Relaxed structures from a DFT study of the reaction C (second layer) + Si (top layer) → C (top layer) + Si (second layer) (direct exchange between the top two layers; the two bonded atoms swap places directly, with no adatom or vacancy to help) on Cl-covered Si(001)-2×1, strained by −1.5% in its plane

They can include metastable forms and reference structures, such as a clean host or a free molecule. Learned potentials proposed many of the starting structures, and made any amorphous part.

A slab (CCl16H32Si111), relaxed in r2SCAN+rVV10 with the first 64 atoms held:
160
Lattice="15.1441 0 0 0 15.1441 0 0 0 25" pbc="T T F"
H 1.893 0.771 6
H 5.679 0.771 6
H 9.465 0.771 6
H 13.251 0.771 6
H 1.893 3.015 6
H 5.679 3.015 6
H 9.465 3.015 6
H 13.251 3.015 6
H 1.893 4.557 6
H 5.679 4.557 6
H 9.465 4.557 6
H 13.251 4.557 6
H 1.893 6.801 6
H 5.679 6.801 6
H 9.465 6.801 6
H 13.251 6.801 6
H 1.893 8.343 6
H 5.679 8.343 6
H 9.465 8.343 6
H 13.251 8.343 6
H 1.893 10.587 6
H 5.679 10.587 6
H 9.465 10.587 6
H 13.251 10.587 6
H 1.893 12.129 6
H 5.679 12.129 6
H 9.465 12.129 6
H 13.251 12.129 6
H 1.893 14.373 6
H 5.679 14.373 6
H 9.465 14.373 6
H 13.251 14.373 6
Si 1.893 1.893 6.98
Si 5.679 1.893 6.98
Si 9.465 1.893 6.98
Si 13.251 1.893 6.98
Si 1.893 5.679 6.98
Si 5.679 5.679 6.98
Si 9.465 5.679 6.98
Si 13.251 5.679 6.98
Si 1.893 9.465 6.98
Si 5.679 9.465 6.98
Si 9.465 9.465 6.98
Si 13.251 9.465 6.98
Si 1.893 13.251 6.98
Si 5.679 13.251 6.98
Si 9.465 13.251 6.98
Si 13.251 13.251 6.98
Si 0 1.893 8.354
Si 3.786 1.893 8.354
Si 7.572 1.893 8.354
Si 11.358 1.893 8.354
Si 0 5.679 8.354
Si 3.786 5.679 8.354
Si 7.572 5.679 8.354
Si 11.358 5.679 8.354
Si 0 9.465 8.354
Si 3.786 9.465 8.354
Si 7.572 9.465 8.354
Si 11.358 9.465 8.354
Si 0 13.251 8.354
Si 3.786 13.251 8.354
Si 7.572 13.251 8.354
Si 11.358 13.251 8.354
Si 3.817 0 9.73
Si 7.542 0 9.729
Si 11.379 0 9.734
Si 15.11 0 9.728
Si 3.825 3.792 9.738
Si 7.528 3.784 9.72
Si 11.394 3.784 9.721
Si 15.11 3.79 9.735
Si 3.808 7.572 9.717
Si 7.538 7.572 9.717
Si 11.41 7.572 9.705
Si 15.121 7.572 9.727
Si 3.825 11.352 9.738
Si 7.528 11.36 9.72
Si 11.394 11.36 9.721
Si 15.11 11.354 9.735
Si 1.891 0 11.027
Si 9.456 0 11.044
Si 1.895 3.79 11.031
Si 9.458 3.754 10.993
Si 1.896 7.572 11.033
Si 9.486 7.572 10.974
Si 1.895 11.354 11.031
Si 9.458 11.389 10.993
Si 5.683 0 11.178
Si 13.245 0 11.176
Si 5.692 3.811 11.201
Si 13.241 3.798 11.188
Si 5.666 7.572 11.151
Si 13.256 7.572 11.165
Si 5.692 11.333 11.201
Si 13.241 11.346 11.188
Si 9.482 5.661 12.28
Si 9.482 9.482 12.279
Si 1.891 1.894 12.368
Si 9.455 1.899 12.379
Si 1.902 5.681 12.378
Si 1.902 9.463 12.378
Si 9.455 13.245 12.379
Si 1.891 13.251 12.368
Si 5.684 1.902 12.584
Si 13.243 1.896 12.587
Si 5.712 5.729 12.611
Si 13.229 5.705 12.598
Si 5.712 9.415 12.611
Si 13.229 9.44 12.598
Si 5.684 13.243 12.584
Si 13.243 13.248 12.586
Si 11.213 5.704 13.838
Si 7.753 5.897 13.815
Si 7.753 9.247 13.815
Si 11.213 9.441 13.838
Si 0.08 1.895 13.855
Si 3.704 1.894 13.852
Si 11.265 1.903 13.865
Si 7.65 1.958 13.874
Si 0.077 5.682 13.853
Si 3.715 5.694 13.872
Si 0.077 9.462 13.853
Si 3.715 9.45 13.872
Si 0.08 13.249 13.855
Si 7.65 13.186 13.874
Si 11.265 13.242 13.865
Si 3.704 13.25 13.852
C 8.259 7.572 14.674
Si 10.256 7.572 14.93
Si 0.688 0 15.087
Si 3.097 0 15.086
Si 8.244 0 15.088
Si 10.656 0 15.089
Si 0.692 3.789 15.087
Si 3.102 3.789 15.086
Si 10.656 3.812 15.082
Si 8.253 3.929 15.081
Si 0.668 7.572 15.093
Si 3.076 7.572 15.12
Si 8.253 11.215 15.081
Si 10.656 11.333 15.082
Si 0.692 11.355 15.087
Si 3.102 11.355 15.086
Cl 7.359 7.571 16.263
Cl 10.632 7.573 16.945
Cl 3.806 0.001 17.017
Cl 7.55 -0.001 17.025
Cl 11.359 0 17.022
Cl 15.121 -0.001 17.017
Cl 3.804 3.776 17.02
Cl 11.399 3.838 17.001
Cl 15.138 3.786 17.021
Cl 7.547 3.885 17.012
Cl 15.019 7.571 16.994
Cl 7.548 11.258 17.013
Cl 11.398 11.307 17.001
Cl 3.804 11.369 17.02
Cl 15.138 11.357 17.022
Cl 3.745 7.572 17.066

A slab (CCl16H32Si111), relaxed in r2SCAN+rVV10 with the first 64 atoms held:
160
Lattice="15.1441 0 0 0 15.1441 0 0 0 25" pbc="T T F"
H 1.893 0.771 6
H 5.679 0.771 6
H 9.465 0.771 6
H 13.251 0.771 6
H 1.893 3.015 6
H 5.679 3.015 6
H 9.465 3.015 6
H 13.251 3.015 6
H 1.893 4.557 6
H 5.679 4.557 6
H 9.465 4.557 6
H 13.251 4.557 6
H 1.893 6.801 6
H 5.679 6.801 6
H 9.465 6.801 6
H 13.251 6.801 6
H 1.893 8.343 6
H 5.679 8.343 6
H 9.465 8.343 6
H 13.251 8.343 6
H 1.893 10.587 6
H 5.679 10.587 6
H 9.465 10.587 6
H 13.251 10.587 6
H 1.893 12.129 6
H 5.679 12.129 6
H 9.465 12.129 6
H 13.251 12.129 6
H 1.893 14.373 6
H 5.679 14.373 6
H 9.465 14.373 6
H 13.251 14.373 6
Si 1.893 1.893 6.98
Si 5.679 1.893 6.98
Si 9.465 1.893 6.98
Si 13.251 1.893 6.98
Si 1.893 5.679 6.98
Si 5.679 5.679 6.98
Si 9.465 5.679 6.98
Si 13.251 5.679 6.98
Si 1.893 9.465 6.98
Si 5.679 9.465 6.98
Si 9.465 9.465 6.98
Si 13.251 9.465 6.98
Si 1.893 13.251 6.98
Si 5.679 13.251 6.98
Si 9.465 13.251 6.98
Si 13.251 13.251 6.98
Si 0 1.893 8.354
Si 3.786 1.893 8.354
Si 7.572 1.893 8.354
Si 11.358 1.893 8.354
Si 0 5.679 8.354
Si 3.786 5.679 8.354
Si 7.572 5.679 8.354
Si 11.358 5.679 8.354
Si 0 9.465 8.354
Si 3.786 9.465 8.354
Si 7.572 9.465 8.354
Si 11.358 9.465 8.354
Si 0 13.251 8.354
Si 3.786 13.251 8.354
Si 7.572 13.251 8.354
Si 11.358 13.251 8.354
Si 3.825 0.006 9.738
Si 15.11 0.004 9.735
Si 3.807 3.786 9.717
Si 7.538 3.786 9.717
Si 11.41 3.786 9.705
Si 15.121 3.786 9.727
Si 3.825 7.566 9.738
Si 7.528 7.574 9.72
Si 11.394 7.574 9.721
Si 15.11 7.568 9.735
Si 3.817 11.358 9.73
Si 7.542 11.358 9.729
Si 11.379 11.358 9.734
Si 15.11 11.358 9.728
Si 7.528 15.142 9.72
Si 11.394 15.142 9.721
Si 1.895 0.004 11.031
Si 1.896 3.786 11.033
Si 9.486 3.786 10.974
Si 1.896 7.568 11.031
Si 9.458 7.604 10.993
Si 1.891 11.358 11.027
Si 9.456 11.358 11.044
Si 9.457 15.113 10.993
Si 5.692 0.025 11.201
Si 13.241 0.012 11.188
Si 5.666 3.786 11.151
Si 13.256 3.786 11.165
Si 5.692 7.547 11.201
Si 13.241 7.56 11.188
Si 5.683 11.358 11.178
Si 13.245 11.358 11.176
Si 9.482 1.876 12.279
Si 9.482 5.697 12.279
Si 1.902 1.895 12.378
Si 1.902 5.677 12.378
Si 1.891 9.465 12.369
Si 9.455 9.459 12.379
Si 1.891 13.252 12.369
Si 9.455 13.257 12.379
Si 5.712 1.943 12.611
Si 13.229 1.919 12.598
Si 5.712 5.629 12.611
Si 13.229 5.653 12.598
Si 5.684 9.457 12.584
Si 13.243 9.462 12.587
Si 5.684 13.26 12.584
Si 13.243 13.254 12.586
Si 11.213 1.918 13.838
Si 7.753 2.11 13.815
Si 7.753 5.46 13.815
Si 11.213 5.654 13.839
Si 0.077 1.896 13.853
Si 3.715 1.908 13.872
Si 0.077 5.676 13.853
Si 3.715 5.664 13.872
Si 7.65 9.4 13.874
Si 0.08 9.463 13.855
Si 3.704 9.464 13.852
Si 11.265 9.456 13.865
Si 0.08 13.253 13.855
Si 3.704 13.253 13.852
Si 7.65 13.316 13.874
Si 11.265 13.261 13.865
C 8.259 3.786 14.674
Si 10.256 3.786 14.93
Si 0.692 0.003 15.087
Si 3.102 0.003 15.086
Si 10.656 0.026 15.082
Si 8.253 0.143 15.081
Si 0.668 3.786 15.093
Si 3.076 3.786 15.12
Si 8.253 7.428 15.08
Si 10.655 7.547 15.083
Si 0.691 7.569 15.086
Si 3.101 7.569 15.086
Si 0.688 11.358 15.088
Si 3.097 11.358 15.086
Si 8.244 11.358 15.088
Si 10.656 11.358 15.089
Cl 7.359 3.787 16.263
Cl 10.631 3.786 16.945
Cl 15.138 0 17.022
Cl 7.548 0.1 17.013
Cl 11.398 0.052 17
Cl 15.019 3.786 16.994
Cl 7.546 7.472 17.012
Cl 11.398 7.521 17.001
Cl 3.802 7.583 17.02
Cl 15.138 7.571 17.021
Cl 3.806 11.359 17.017
Cl 7.55 11.358 17.025
Cl 11.359 11.359 17.022
Cl 15.121 11.357 17.017
Cl 3.804 15.134 17.02
Cl 3.745 3.787 17.066

A slab (CCl16H32Si111), relaxed in r2SCAN+rVV10 with the first 64 atoms held:
160
Lattice="15.1441 0 0 0 15.1441 0 0 0 25" pbc="T T F"
H 1.893 0.771 6
H 5.679 0.771 6
H 9.465 0.771 6
H 13.251 0.771 6
H 1.893 3.015 6
H 5.679 3.015 6
H 9.465 3.015 6
H 13.251 3.015 6
H 1.893 4.557 6
H 5.679 4.557 6
H 9.465 4.557 6
H 13.251 4.557 6
H 1.893 6.801 6
H 5.679 6.801 6
H 9.465 6.801 6
H 13.251 6.801 6
H 1.893 8.343 6
H 5.679 8.343 6
H 9.465 8.343 6
H 13.251 8.343 6
H 1.893 10.587 6
H 5.679 10.587 6
H 9.465 10.587 6
H 13.251 10.587 6
H 1.893 12.129 6
H 5.679 12.129 6
H 9.465 12.129 6
H 13.251 12.129 6
H 1.893 14.373 6
H 5.679 14.373 6
H 9.465 14.373 6
H 13.251 14.373 6
Si 1.893 1.893 6.98
Si 5.679 1.893 6.98
Si 9.465 1.893 6.98
Si 13.251 1.893 6.98
Si 1.893 5.679 6.98
Si 5.679 5.679 6.98
Si 9.465 5.679 6.98
Si 13.251 5.679 6.98
Si 1.893 9.465 6.98
Si 5.679 9.465 6.98
Si 9.465 9.465 6.98
Si 13.251 9.465 6.98
Si 1.893 13.251 6.98
Si 5.679 13.251 6.98
Si 9.465 13.251 6.98
Si 13.251 13.251 6.98
Si 0 1.893 8.354
Si 3.786 1.893 8.354
Si 7.572 1.893 8.354
Si 11.358 1.893 8.354
Si 0 5.679 8.354
Si 3.786 5.679 8.354
Si 7.572 5.679 8.354
Si 11.358 5.679 8.354
Si 0 9.465 8.354
Si 3.786 9.465 8.354
Si 7.572 9.465 8.354
Si 11.358 9.465 8.354
Si 0 13.251 8.354
Si 3.786 13.251 8.354
Si 7.572 13.251 8.354
Si 11.358 13.251 8.354
Si 15.102 0.002 9.732
Si 3.844 3.801 9.74
Si 7.541 3.781 9.715
Si 11.382 3.799 9.734
Si 15.135 3.789 9.73
Si 3.844 7.558 9.74
Si 7.541 7.577 9.715
Si 11.382 7.559 9.734
Si 15.135 7.569 9.73
Si 3.8 11.362 9.717
Si 7.531 11.361 9.718
Si 11.388 11.362 9.722
Si 15.102 11.356 9.732
Si 3.8 15.14 9.717
Si 7.531 15.141 9.718
Si 11.388 15.14 9.722
Si 1.884 0.002 11.027
Si 1.922 3.795 11.036
Si 9.443 3.809 11.031
Si 9.443 7.549 11.031
Si 1.922 7.563 11.036
Si 1.884 11.357 11.027
Si 9.458 11.378 11.004
Si 9.458 15.124 11.004
Si 13.236 0.007 11.185
Si 5.719 3.824 11.202
Si 13.259 3.782 11.156
Si 5.719 7.534 11.202
Si 13.259 7.576 11.156
Si 5.661 11.37 11.15
Si 13.237 11.352 11.185
Si 5.661 15.132 11.15
Si 9.456 1.879 12.311
Si 9.456 9.479 12.31
Si 1.893 1.895 12.369
Si 2.019 5.679 12.395
Si 9.304 5.679 12.43
Si 1.893 9.463 12.369
Si 1.876 13.252 12.366
Si 9.443 13.251 12.372
Si 5.647 1.885 12.531
Si 13.272 5.679 12.543
Si 5.647 9.473 12.531
Si 13.227 1.911 12.592
Si 13.227 9.447 12.593
Si 5.667 13.251 12.573
Si 13.229 13.251 12.59
Si 5.996 5.679 12.696
C 7.748 5.678 13.649
Si 7.627 1.97 13.75
Si 7.627 9.388 13.749
Si 0.077 1.9 13.847
Si 11.222 1.921 13.845
Si 0.13 5.679 13.814
Si 11.263 5.679 13.792
Si 11.221 9.437 13.845
Si 0.077 9.457 13.848
Si 3.69 13.251 13.846
Si 3.704 1.896 13.858
Si 3.881 5.678 13.909
Si 3.704 9.462 13.858
Si 0.068 13.251 13.856
Si 7.633 13.251 13.867
Si 11.246 13.251 13.865
Si 8.128 4.076 14.701
Si 8.127 7.282 14.7
Si 10.523 3.85 15.004
Si 10.522 7.508 15.004
Si 0.68 0.005 15.083
Si 3.089 -0.001 15.084
Si 10.632 0.022 15.079
Si 8.224 0.08 15.066
Si 0.703 3.797 15.066
Si 3.118 3.797 15.103
Si 0.703 7.56 15.066
Si 3.119 7.561 15.102
Si 8.224 11.278 15.066
Si 10.632 11.337 15.078
Si 0.679 11.353 15.083
Si 3.089 11.359 15.084
Cl 7.19 4.032 16.533
Cl 7.188 7.326 16.531
Cl 11.342 0.023 17.01
Cl 15.114 0.009 17.013
Cl 7.511 0.102 16.995
Cl 11.004 3.806 17.003
Cl 15.077 3.804 16.975
Cl 11.004 7.553 17.003
Cl 15.078 7.553 16.975
Cl 7.511 11.255 16.995
Cl 11.34 11.335 17.01
Cl 15.114 11.348 17.014
Cl 3.791 11.373 17.017
Cl 3.794 15.132 17.016
Cl 3.698 3.738 17.077
Cl 3.699 7.62 17.076
